Relaxed point defects in Mg3Nb2O8 (C2/c)

Each is one defect in a periodic cell, named by the atoms that it adds and removes. Nearby atoms may have rearranged, and its site needn't be the most stable one. Unless it was free, the lattice is the bulk crystal's, which may come from another functional.

O in place of one Nb atom (Mg24Nb15O65, charge -4, atomic moments summing to 0.9 μB), loosely relaxed in r2SCAN:
104
Lattice="-9.7646 -2.9644 4.4374 -9.1045 2.9644 -5.7916 0.6601 -5.9287 -10.2291" pbc="T T T"
O -12.165 -3.79 -13.206
O -7.582 -3.743 -12.922
Mg -13.794 -5.057 -12.559
Nb -10.867 -4.866 -12.26
Mg -8.609 -2.065 -12.212
Nb -6.468 -4.906 -12.066
Mg -3.58 -5.111 -11.806
O -9.82 -3.639 -11.373
O -17.091 -5.579 -11.316
O -5.093 -3.822 -11.207
O -12.314 -5.287 -10.972
O -12.434 -2.134 -10.579
O -7.471 -5.243 -10.421
O -7.687 -2.24 -10.36
O -16.74 -4.706 -10.303
Mg -13.771 -3.691 -9.972
O -2.924 -5.068 -9.939
Nb -11.034 -1.104 -9.743
Mg -8.758 -3.871 -9.574
Nb -6.688 -0.924 -9.534
O -14.667 -5.195 -9.262
Mg -4.514 -3.785 -9.312
Nb -1.551 -3.971 -9.094
O -10.194 -5.267 -8.887
O -9.979 -2.301 -8.832
O -5.268 -2.076 -8.69
O -5.326 -5.353 -8.472
O -12.442 -0.627 -8.358
O -12.387 -6.597 -8.336
O -0.532 -5.217 -8.203
O -17.248 -3.485 -8.18
O -12.582 -3.779 -8.036
O -7.673 -6.629 -7.831
O -7.816 -3.767 -7.8
O -7.617 -0.668 -7.798
O -3.048 -3.6 -7.706
Mg -14.175 -5.072 -7.473
Mg -13.421 -2.106 -7.349
Nb -11.23 -4.864 -7.238
Mg -9.022 -7.976 -7.108
Mg -8.933 -2.157 -7.089
Mg -4.724 -2.114 -6.805
Nb -6.875 -5.054 -6.697
Mg -3.998 -5.131 -6.731
O -14.921 -3.558 -6.417
O -10.349 -6.585 -6.308
O -10.23 -3.637 -6.298
O -10.368 -0.677 -6.314
O -5.447 -3.767 -6.117
O -5.43 -6.393 -6.016
O -17.165 -2.212 -5.852
O -12.642 -5.305 -5.827
O -12.63 0.644 -5.822
O -5.535 -0.618 -5.739
O -0.987 -3.659 -5.63
O -12.74 -2.106 -5.456
O -7.955 -5.045 -5.264
O -8.067 -2.232 -5.271
O -7.833 0.611 -5.259
O -3.248 -2.337 -5.12
Mg -14.32 -0.848 -4.898
Mg -13.521 -3.801 -4.818
Nb -11.359 -0.976 -4.63
Mg -9.252 -3.817 -4.477
Mg -9.18 2.052 -4.508
Nb -7.014 -1.045 -4.375
Mg -4.795 -3.738 -4.257
Mg -4.118 -0.797 -4.132
O -15.129 -2.335 -3.83
O -10.592 -5.231 -3.744
O -10.364 -2.227 -3.715
O -10.538 0.673 -3.745
O -5.6 -2.111 -3.54
O -17.647 -0.743 -3.445
O -12.829 -0.608 -3.267
O -5.613 -5.17 -3.173
O -5.664 0.601 -3.217
O -1.095 -2.325 -3.111
O -12.917 -3.818 -2.901
O -8.213 -3.58 -2.746
O -7.962 -0.669 -2.711
Nb -16.627 -1.91 -2.473
Mg -13.695 -2.121 -2.264
O -3.463 -0.863 -2.261
Nb -11.537 -4.939 -2.05
Nb -7.196 -4.96 -1.999
Mg -9.313 -2.055 -1.938
O -15.192 -0.85 -1.688
Mg -5.018 -2.162 -1.638
Nb -2.069 -1.977 -1.441
O -10.498 -3.687 -1.186
O -10.691 -0.668 -1.208
O -5.783 -3.798 -0.951
O -5.832 -0.613 -0.697
O -1.091 -0.716 -0.544
O -13.069 -2.098 -0.37
O -8.358 -2.172 -0.138
Mg -14.617 -0.792 0.22
Nb -11.658 -1.011 0.478
Mg -9.459 -3.86 0.567
Nb -7.296 -0.942 0.772
Mg -4.438 -0.788 0.966
O -10.658 -2.289 1.344
O -5.931 -2.118 1.558

Mg in place of one O atom (Mg25Nb16O63, charge +2), loosely relaxed in r2SCAN:
104
Lattice="-9.7646 -2.9644 4.4374 -9.1045 2.9644 -5.7916 0.6601 -5.9287 -10.2291" pbc="T T T"
O -12.144 -3.79 -13.137
O -7.484 -3.565 -13.035
Nb -10.685 -4.873 -12.309
Mg -8.707 -2.007 -12.177
Nb -6.53 -4.828 -12.111
Mg -3.593 -5.083 -11.798
O -9.745 -3.611 -11.404
O -17.085 -5.151 -11.221
O -5.136 -3.804 -11.229
O -12.235 -5.265 -10.948
O -12.447 -2.133 -10.578
O -7.492 -5.228 -10.411
O -7.674 -2.288 -10.427
Nb -16.194 -3.946 -10.078
O -2.991 -5.059 -9.899
Mg -13.124 -3.829 -9.886
Nb -11.043 -1.016 -9.734
Mg -8.852 -3.851 -9.597
Nb -6.649 -1.034 -9.594
O -14.714 -5.033 -9.407
Mg -4.536 -3.795 -9.325
Nb -1.612 -3.951 -9.051
O -10.237 -5.255 -8.853
O -10.024 -2.264 -8.86
O -5.314 -2.112 -8.653
O -12.544 -6.517 -8.403
O -17.158 -3.545 -8.408
O -5.37 -5.336 -8.291
O -0.537 -5.187 -8.208
O -12.59 -3.786 -8.011
O -7.699 -0.719 -7.874
O -7.657 -6.662 -7.844
O -7.904 -3.717 -7.822
O -3.072 -3.548 -7.705
Mg -14.078 -5.108 -7.474
Mg -13.387 -2.124 -7.345
Nb -11.194 -4.862 -7.174
Mg -9.3 -7.948 -7.095
Mg -9.045 -2.092 -7.07
Nb -6.875 0.787 -6.974
Nb -6.844 -4.919 -6.904
Mg -4.667 -2.15 -6.764
Mg -3.835 -5.062 -6.708
O -14.967 -3.594 -6.464
O -10.427 -6.551 -6.304
O -10.192 -3.629 -6.266
O -10.385 -0.664 -6.318
O -5.437 -3.866 -6.097
O -17.231 -2.268 -5.907
O -12.672 -5.294 -5.824
O -5.581 -0.591 -5.791
O -12.673 0.626 -5.793
O -0.981 -3.629 -5.623
O -12.754 -2.113 -5.459
O -8.034 -2.247 -5.286
O -7.805 0.667 -5.254
O -7.827 -5.25 -5.237
O -3.243 -2.344 -5.143
Mg -14.297 -0.816 -4.881
Mg -13.51 -3.805 -4.79
Nb -11.353 -1.035 -4.652
Mg -9.171 2.095 -4.562
Mg -9.201 -3.843 -4.494
Nb -7.042 -1.037 -4.34
Mg -4.849 -3.807 -4.204
Mg -4.073 -0.825 -4.135
O -15.127 -2.369 -3.873
O -10.488 0.674 -3.772
O -10.556 -5.237 -3.736
O -10.346 -2.248 -3.728
O -5.615 -2.098 -3.568
O -17.599 -0.726 -3.321
O -12.801 -0.628 -3.256
O -5.768 -5.291 -3.2
O -5.741 0.634 -3.204
O -1.129 -2.298 -3.061
O -12.913 -3.814 -2.899
O -8.191 -3.577 -2.732
O -8.002 -0.629 -2.683
O -3.419 -3.577 -2.576
Mg -14.011 0.671 -2.371
Mg -13.715 -2.152 -2.274
O -3.484 -0.838 -2.237
Nb -11.514 -4.883 -2.055
Mg -9.369 -2.053 -1.937
Nb -7.206 -4.83 -1.832
O -15.276 -0.753 -1.751
Mg -4.987 -2.139 -1.669
Nb -2.11 -1.949 -1.391
O -10.494 -3.652 -1.161
O -10.679 -0.637 -1.186
O -5.79 -3.789 -0.969
O -5.837 -0.639 -0.623
O -1.097 -0.685 -0.509
O -13.133 -2.073 -0.385
O -8.342 -2.262 -0.152
Mg -14.692 -0.841 0.176
Nb -11.738 -0.98 0.464
Mg -9.513 -3.865 0.631
Nb -7.343 -0.944 0.623
Mg -4.419 -0.809 1.012
O -10.723 -2.26 1.327
O -6.014 -2.108 1.707
Mg -7.364 -2.269 3.26

Mg in place of one O atom (Mg25Nb16O63, charge +4), loosely relaxed in r2SCAN:
104
Lattice="-9.7646 -2.9644 4.4374 -9.1045 2.9644 -5.7916 0.6601 -5.9287 -10.2291" pbc="T T T"
O -12.259 -3.834 -13.206
O -7.587 -3.697 -12.887
Mg -13.779 -5.113 -12.611
Nb -10.925 -5.029 -12.427
Mg -9.094 -2.13 -12.173
Mg -6.467 -2.235 -12.099
Mg -3.633 -5.08 -11.871
O -10.047 -3.728 -11.356
O -5.227 -3.707 -11.356
O -12.341 -5.331 -10.973
O -12.365 -2.067 -10.595
O -7.741 -2.19 -10.534
O -7.501 -5.301 -10.425
O -3.039 -5.054 -9.977
Mg -11.677 -3.757 -9.857
Mg -8.779 -3.889 -9.714
Nb -11.018 -0.867 -9.736
Mg -4.606 -3.827 -9.432
Nb -6.743 -1.013 -9.408
O -14.98 -5.136 -9.287
Nb -1.643 -4.01 -9.084
O -10.312 -5.177 -8.966
O -10.104 -2.306 -8.971
O -5.339 -2.137 -8.713
O -17.027 -3.577 -8.552
O -12.539 -6.526 -8.435
O -5.448 -5.313 -8.383
O -0.546 -5.275 -8.273
O -12.454 -3.784 -8.039
O -7.733 -6.598 -7.864
O -7.869 -3.618 -7.941
O -7.754 -0.661 -7.825
O -3.079 -3.624 -7.733
Mg -13.775 -5.154 -7.571
Mg -13.308 -2.112 -7.449
Mg -9.154 -7.967 -7.227
Nb -11.074 -4.938 -7.137
Nb -6.878 -4.886 -7.051
Mg -9.083 -2.077 -7.115
Mg -4.694 -2.167 -6.817
Mg -3.933 -5.138 -6.675
O -15.116 -3.734 -6.588
O -10.427 -0.687 -6.355
O -10.353 -6.623 -6.328
O -10.108 -3.659 -6.293
O -5.49 -3.857 -6.134
O -5.59 -6.578 -5.922
O -12.611 -5.31 -5.866
O -17.33 -2.276 -5.875
O -5.589 -0.621 -5.853
O -12.676 0.623 -5.84
O -0.987 -3.561 -5.658
O -12.815 -2.157 -5.524
O -8.023 -2.316 -5.354
O -7.836 -5.349 -5.325
O -7.833 0.709 -5.277
O -3.267 -2.323 -5.168
Mg -13.554 -3.846 -4.877
Mg -14.3 -0.845 -4.923
Nb -11.387 -1.123 -4.707
Mg -9.168 -3.914 -4.511
Nb -7.005 -1.067 -4.506
Mg -9.282 1.889 -4.438
Nb -6.517 -6.442 -4.277
Mg -4.724 -3.686 -4.296
Mg -4.105 -0.804 -4.136
O -15.252 -2.373 -3.967
O -10.581 -5.293 -3.794
O -10.376 -2.338 -3.791
O -10.569 0.556 -3.803
O -5.645 -2.096 -3.59
O -17.666 -0.607 -3.362
O -12.855 -0.654 -3.294
O -5.668 -5.147 -3.25
O -5.713 0.601 -3.25
O -12.973 -3.834 -2.982
O -1.102 -2.24 -3.039
O -8.052 -0.708 -2.814
O -8.221 -3.686 -2.728
O -3.406 -3.508 -2.608
Nb -16.67 -1.905 -2.53
Mg -13.756 -2.17 -2.299
O -3.466 -0.825 -2.244
Nb -11.552 -4.863 -2.139
Mg -9.396 -2.091 -2
Nb -7.201 0.8 -1.903
Nb -7.29 -4.87 -1.702
Mg -5.013 -2.149 -1.697
O -15.273 -0.832 -1.721
Nb -2.104 -1.885 -1.353
O -10.55 -3.648 -1.212
O -10.73 -0.7 -1.243
O -5.793 -3.854 -1.025
O -5.927 -0.598 -0.725
O -1.009 -0.667 -0.47
O -13.137 -2.105 -0.417
O -8.376 -2.301 -0.213
Mg -14.656 -0.77 0.173
Nb -11.755 -1.04 0.392
Mg -9.58 -3.822 0.594
Nb -7.393 -1.065 0.716
Mg -4.457 -0.821 0.932
O -10.742 -2.267 1.301
O -5.968 -2.114 1.506

Mg in place of one O atom (Mg25Nb16O63, charge -2), loosely relaxed in r2SCAN:
104
Lattice="-9.7646 -2.9644 4.4374 -9.1045 2.9644 -5.7916 0.6601 -5.9287 -10.2291" pbc="T T T"
O -12.183 -3.814 -13.193
O -7.586 -3.712 -12.823
Nb -10.851 -4.903 -12.291
Mg -6.371 -2.322 -12.175
Mg -8.927 -2.096 -12.196
Mg -3.653 -5.139 -11.884
O -5.139 -3.728 -11.332
O -9.905 -3.649 -11.337
O -17.116 -5.284 -11.083
O -12.327 -5.315 -10.948
O -12.381 -2.107 -10.618
O -7.654 -2.172 -10.503
O -7.459 -5.012 -10.219
O -2.983 -5.021 -9.993
Mg -13.206 -3.783 -9.965
Nb -11.043 -1.012 -9.725
Mg -8.802 -3.794 -9.543
Nb -6.669 -0.954 -9.473
Mg -4.655 -3.848 -9.391
Nb -1.626 -3.949 -9.111
O -14.782 -2.393 -9.065
O -10.182 -5.254 -8.906
O -9.969 -2.223 -8.849
O -5.264 -2.106 -8.717
O -12.462 -6.547 -8.36
O -5.304 -5.375 -8.415
O -17.113 -3.695 -8.436
O -12.5 -0.641 -8.38
O -0.622 -5.217 -8.221
O -12.455 -3.808 -8.08
O -7.672 -6.634 -7.878
O -7.662 -0.673 -7.834
O -7.912 -3.737 -7.742
O -3.048 -3.574 -7.725
Mg -13.7 -5.209 -7.433
Mg -13.376 -2.194 -7.405
Nb -10.995 -4.861 -7.198
Mg -8.965 -7.987 -7.093
Mg -8.946 -2.114 -7.062
Nb -6.873 -5.137 -6.842
Mg -3.972 -5.124 -6.752
Mg -4.689 -2.186 -6.81
O -14.972 -3.766 -6.581
O -10.295 -6.541 -6.312
O -10.361 -0.653 -6.32
O -5.424 -3.852 -6.152
O -10.181 -3.55 -6.237
O -17.184 -2.285 -5.963
O -5.372 -6.536 -5.863
O -12.517 -5.25 -5.833
O -5.524 -0.62 -5.841
O -12.616 0.642 -5.845
O -0.974 -3.615 -5.628
O -12.763 -2.115 -5.502
O -8.049 -2.19 -5.268
O -7.801 0.703 -5.293
O -7.857 -5.012 -5.117
O -3.234 -2.332 -5.143
Mg -14.317 -0.834 -4.95
Mg -13.489 -3.817 -4.827
Nb -11.366 -0.999 -4.656
Nb -7.005 -6.853 -4.625
Mg -9.211 -3.771 -4.468
Nb -6.957 -1.003 -4.421
Mg -9.115 2.082 -4.43
Mg -4.847 -3.806 -4.29
Mg -4.103 -0.806 -4.151
O -15.152 -2.371 -3.951
O -10.541 0.657 -3.752
O -10.553 -5.239 -3.743
O -10.385 -2.243 -3.72
O -5.6 -2.14 -3.568
O -17.648 -0.729 -3.426
O -12.833 -0.627 -3.281
O -5.674 0.573 -3.301
O -1.089 -2.288 -3.086
O -12.921 -3.818 -2.932
O -8.066 -0.723 -2.807
O -8.224 -3.641 -2.699
Nb -16.618 -1.928 -2.514
Mg -14.417 0.822 -2.458
Mg -13.702 -2.143 -2.273
O -3.418 -0.861 -2.284
Nb -11.532 -4.907 -2.082
Nb -7.2 -4.958 -1.95
Mg -9.374 -2.074 -1.939
Mg -4.915 -2.214 -1.696
O -15.207 -0.841 -1.734
Nb -7.204 0.663 -1.701
Nb -2.029 -1.906 -1.39
O -10.528 -3.664 -1.18
O -10.695 -0.665 -1.194
O -5.77 -3.886 -1.055
O -5.72 -0.59 -0.768
O -1.036 -0.674 -0.481
O -13.08 -2.097 -0.387
O -8.402 -2.278 -0.187
Mg -14.731 -0.763 0.203
Nb -11.701 -1.028 0.468
Nb -7.34 -0.929 0.54
Mg -9.484 -3.841 0.571
Mg -4.455 -0.795 0.956
O -10.695 -2.269 1.371
O -5.916 -2.119 1.467

Mg in place of one O atom (Mg25Nb16O63, charge -4), loosely relaxed in r2SCAN:
104
Lattice="-9.7646 -2.9644 4.4374 -9.1045 2.9644 -5.7916 0.6601 -5.9287 -10.2291" pbc="T T T"
O -12.176 -3.822 -13.193
O -7.57 -3.783 -12.968
Mg -13.737 -5.159 -12.578
Nb -10.859 -4.963 -12.308
Mg -8.677 -2.377 -12.063
Nb -6.516 -4.991 -12.048
Mg -3.617 -5.116 -11.83
O -9.834 -3.785 -11.347
O -5.124 -3.834 -11.279
O -17.15 -5.179 -10.986
O -12.299 -5.328 -10.947
O -12.31 -2.07 -10.693
O -7.479 -5.28 -10.386
O -7.622 -2.447 -10.409
Nb -16.013 -3.862 -10.275
O -3.022 -5.088 -9.951
Mg -13.161 -3.738 -9.955
Nb -10.966 -0.828 -9.981
Nb -6.713 -0.968 -9.764
Mg -8.826 -3.843 -9.508
O -14.617 -5.08 -9.375
Mg -4.701 -3.816 -9.34
Nb -1.74 -3.915 -9.1
O -14.689 -2.352 -9.109
O -9.895 -2.121 -8.982
O -10.21 -5.291 -8.886
O -5.3 -2.086 -8.735
O -12.479 -6.58 -8.379
O -5.38 -5.386 -8.404
O -12.41 -0.591 -8.336
O -0.499 -4.997 -8.171
O -12.509 -3.822 -8.071
O -7.641 -0.641 -7.852
O -7.657 -6.676 -7.786
O -7.967 -3.841 -7.713
O -3.147 -3.62 -7.708
Mg -14.054 -5.121 -7.516
Mg -13.249 -2.118 -7.394
Nb -11.144 -4.897 -7.2
Mg -8.969 -2.089 -7.202
Mg -9.017 -7.998 -6.977
Mg -4.739 -2.154 -6.841
Mg -4.009 -5.153 -6.732
Nb -6.88 -5.092 -6.683
O -14.791 -3.576 -6.494
O -10.4 -6.587 -6.314
O -10.267 -3.567 -6.305
O -10.341 -0.661 -6.309
O -5.482 -3.833 -6.081
O -5.331 -6.517 -5.866
O -12.645 -5.324 -5.858
O -0.583 -3.661 -5.88
O -5.575 -0.651 -5.76
O -12.629 0.614 -5.785
O -17.127 -2.054 -5.722
O -12.681 -2.134 -5.444
O -8.093 -2.228 -5.296
O -7.801 0.676 -5.272
O -8.09 -5.133 -5.094
O -3.365 -2.343 -5.047
Mg -14.253 -0.859 -4.922
Mg -13.53 -3.824 -4.774
Nb -11.326 -0.985 -4.656
Mg -9.133 2.104 -4.555
Mg -9.305 -3.701 -4.534
Nb -7.038 -1.018 -4.423
Mg -4.75 -3.757 -4.216
Mg -4.186 -0.799 -4.117
O -10.717 -5.163 -3.853
O -15.071 -2.331 -3.874
O -10.511 0.696 -3.763
O -10.309 -2.188 -3.685
O -5.681 -2.132 -3.535
O -17.624 -0.654 -3.307
O -12.787 -0.616 -3.24
O -5.695 0.588 -3.229
Mg -9.191 -6.031 -3.139
O -1.062 -2.207 -3.081
O -12.975 -3.851 -2.869
O -7.983 -0.739 -2.698
O -8.447 -4.102 -2.625
Nb -16.614 -2.022 -2.591
Mg -13.688 -2.158 -2.265
O -3.489 -0.855 -2.247
Nb -11.544 -4.907 -1.863
Mg -9.334 -2.174 -1.9
Nb -7.053 -5.134 -1.73
Mg -4.99 -2.179 -1.669
O -15.195 -0.889 -1.685
Nb -2.08 -1.981 -1.451
O -10.697 -0.721 -1.191
O -5.651 -3.856 -1.006
O -10.57 -3.58 -1.034
O -5.859 -0.643 -0.688
O -1.096 -0.722 -0.493
O -13.087 -2.127 -0.35
O -8.345 -2.196 -0.141
Mg -14.62 -0.821 0.195
Nb -11.673 -1.053 0.484
Mg -9.446 -3.788 0.672
Nb -7.307 -0.989 0.805
Mg -4.438 -0.834 0.966
O -10.658 -2.242 1.442
O -5.912 -2.153 1.556

Mg in place of one O atom (Mg25Nb16O63, charge +3, atomic moments summing to 0.9 μB), loosely relaxed in r2SCAN:
104
Lattice="-9.7646 -2.9644 4.4374 -9.1045 2.9644 -5.7916 0.6601 -5.9287 -10.2291" pbc="T T T"
O -12.26 -3.829 -13.209
O -7.569 -3.718 -12.885
Mg -13.783 -5.102 -12.599
Nb -10.91 -4.998 -12.427
Mg -9.017 -2.048 -12.205
Mg -6.439 -2.265 -12.075
Mg -3.631 -5.089 -11.867
O -10.027 -3.696 -11.376
O -5.208 -3.729 -11.346
O -12.33 -5.321 -10.974
O -12.374 -2.069 -10.6
O -7.724 -2.21 -10.511
O -7.5 -5.295 -10.425
Nb -15.687 -3.546 -10.086
O -3.039 -5.054 -9.975
Mg -11.688 -3.754 -9.854
Mg -8.769 -3.867 -9.719
Nb -11.034 -0.869 -9.74
Mg -4.62 -3.819 -9.417
Nb -6.744 -0.964 -9.447
O -14.953 -5.151 -9.249
Nb -1.647 -4.007 -9.084
O -10.305 -5.173 -8.976
O -10.107 -2.302 -8.974
O -5.34 -2.12 -8.712
O -17.128 -3.683 -8.459
O -12.52 -6.537 -8.431
O -5.454 -5.313 -8.392
O -0.551 -5.277 -8.281
O -12.442 -3.784 -8.031
O -7.746 -6.602 -7.864
O -7.89 -3.634 -7.925
O -7.742 -0.649 -7.828
O -3.079 -3.627 -7.731
Mg -13.759 -5.159 -7.56
Mg -13.36 -2.129 -7.439
Mg -9.151 -7.974 -7.232
Nb -11.06 -4.935 -7.142
Mg -9.076 -2.068 -7.128
Nb -6.887 -4.89 -7.022
Mg -4.702 -2.159 -6.824
Mg -3.965 -5.144 -6.677
O -15.061 -3.771 -6.58
O -10.424 -0.678 -6.357
O -10.347 -6.625 -6.332
O -10.12 -3.64 -6.294
O -5.49 -3.837 -6.137
O -5.609 -6.551 -5.965
O -12.59 -5.313 -5.862
O -17.27 -2.282 -5.897
O -5.587 -0.619 -5.843
O -12.666 0.63 -5.835
O -0.995 -3.555 -5.653
O -12.815 -2.159 -5.52
O -8.034 -2.298 -5.362
O -7.863 -5.312 -5.332
O -7.832 0.71 -5.272
O -3.266 -2.32 -5.164
Mg -13.562 -3.853 -4.88
Mg -14.333 -0.85 -4.932
Nb -11.404 -1.11 -4.709
Mg -9.186 -3.894 -4.522
Nb -7.005 -1.069 -4.502
Mg -9.274 1.9 -4.436
Mg -4.754 -3.723 -4.284
Mg -4.112 -0.807 -4.135
O -15.227 -2.363 -3.933
O -10.583 -5.289 -3.792
O -10.391 -2.322 -3.79
O -10.564 0.569 -3.803
O -5.649 -2.107 -3.591
O -17.66 -0.614 -3.365
O -12.852 -0.642 -3.294
O -5.703 0.591 -3.252
O -5.691 -5.163 -3.216
O -12.969 -3.83 -2.979
O -1.101 -2.242 -3.045
O -8.247 -3.65 -2.755
O -8.051 -0.713 -2.814
O -3.409 -3.52 -2.602
Nb -16.662 -1.907 -2.525
Mg -13.753 -2.158 -2.304
O -3.468 -0.834 -2.247
Nb -11.553 -4.862 -2.134
Mg -9.396 -2.09 -2.001
Nb -7.275 -4.907 -1.855
Nb -7.192 0.787 -1.896
Mg -5.023 -2.179 -1.688
O -15.271 -0.826 -1.704
Nb -2.099 -1.887 -1.357
O -10.545 -3.649 -1.21
O -10.724 -0.687 -1.249
O -5.81 -3.861 -1.007
O -5.922 -0.607 -0.725
O -1.003 -0.667 -0.474
O -13.128 -2.106 -0.42
O -8.394 -2.271 -0.204
Mg -14.647 -0.768 0.185
Nb -11.742 -1.041 0.386
Mg -9.535 -3.847 0.573
Nb -7.395 -1.057 0.73
Mg -4.468 -0.819 0.932
O -10.735 -2.276 1.29
O -5.972 -2.112 1.516

Mg in place of one O atom (Mg25Nb16O63, charge -1, atomic moments summing to 0.9 μB), loosely relaxed in r2SCAN:
104
Lattice="-9.7646 -2.9644 4.4374 -9.1045 2.9644 -5.7916 0.6601 -5.9287 -10.2291" pbc="T T T"
O -12.217 -3.811 -13.184
O -7.595 -3.714 -12.801
Mg -13.801 -5.076 -12.659
Nb -10.874 -4.912 -12.307
Mg -8.941 -2.093 -12.198
Mg -6.401 -2.351 -12.07
Mg -3.656 -5.128 -11.873
O -9.932 -3.645 -11.359
O -5.139 -3.735 -11.306
O -17.08 -5.331 -11.084
O -12.328 -5.32 -10.943
O -12.398 -2.089 -10.616
O -7.68 -2.163 -10.468
Nb -16.064 -4.019 -10.293
O -7.476 -5.031 -10.21
O -2.991 -5.04 -9.974
Mg -13.186 -3.773 -9.968
Nb -11.05 -0.986 -9.731
Mg -8.845 -3.773 -9.612
Mg -4.584 -3.813 -9.384
Nb -6.681 -0.948 -9.439
Nb -1.61 -3.968 -9.114
O -14.78 -2.404 -9.028
O -10.174 -5.249 -8.904
O -9.988 -2.213 -8.856
O -5.273 -2.097 -8.698
O -12.473 -6.54 -8.375
O -5.335 -5.311 -8.363
O -17.102 -3.722 -8.408
O -0.613 -5.234 -8.224
O -12.463 -3.803 -8.078
O -7.671 -6.566 -7.823
O -7.851 -3.599 -7.829
O -7.675 -0.644 -7.815
O -3.045 -3.574 -7.732
Mg -13.725 -5.198 -7.453
Mg -13.355 -2.172 -7.404
Nb -11.025 -4.886 -7.212
Mg -8.959 -7.979 -7.08
Mg -8.997 -2.035 -7.059
Nb -6.881 -4.951 -7.009
Mg -4.663 -2.154 -6.8
Mg -3.962 -5.107 -6.728
O -14.987 -3.767 -6.553
O -10.313 -6.567 -6.321
O -10.106 -3.608 -6.295
O -10.371 -0.658 -6.319
O -5.433 -3.815 -6.163
O -17.192 -2.28 -5.95
O -5.434 -6.531 -5.816
O -12.538 -5.268 -5.835
O -5.52 -0.61 -5.831
O -12.625 0.635 -5.843
O -0.979 -3.608 -5.634
O -12.76 -2.12 -5.503
O -7.758 -5.161 -5.278
O -8.013 -2.227 -5.295
O -7.808 0.686 -5.287
O -3.224 -2.319 -5.158
Mg -14.309 -0.818 -4.931
Mg -13.495 -3.816 -4.838
Nb -11.36 -1.017 -4.65
Mg -9.136 -3.854 -4.53
Nb -6.953 -1.01 -4.432
Mg -9.117 2.059 -4.418
Mg -4.877 -3.823 -4.284
Mg -4.097 -0.811 -4.141
O -15.169 -2.357 -3.94
O -10.53 -5.26 -3.764
O -10.355 -2.282 -3.77
O -10.548 0.648 -3.752
O -5.604 -2.143 -3.57
O -17.644 -0.705 -3.426
O -12.83 -0.632 -3.282
O -5.675 0.563 -3.285
O -1.096 -2.276 -3.079
O -12.908 -3.809 -2.946
O -8.058 -0.739 -2.807
O -8.197 -3.698 -2.748
O -3.406 -3.586 -2.596
Nb -16.621 -1.902 -2.499
Mg -13.701 -2.142 -2.27
O -3.426 -0.852 -2.269
Nb -11.519 -4.905 -2.105
Mg -9.371 -2.102 -1.978
Nb -7.183 -4.972 -1.91
Mg -4.924 -2.205 -1.693
O -15.202 -0.837 -1.718
Nb -7.202 0.665 -1.703
Nb -2.039 -1.902 -1.382
O -10.513 -3.668 -1.198
O -10.699 -0.672 -1.208
O -5.774 -3.878 -1.041
O -5.746 -0.591 -0.739
O -1.036 -0.676 -0.477
O -13.075 -2.102 -0.382
O -8.408 -2.289 -0.21
Mg -14.701 -0.784 0.218
Nb -11.692 -1.027 0.455
Nb -7.375 -0.954 0.547
Mg -9.496 -3.842 0.575
Mg -4.455 -0.816 0.955
O -10.682 -2.254 1.374
O -5.931 -2.1 1.487
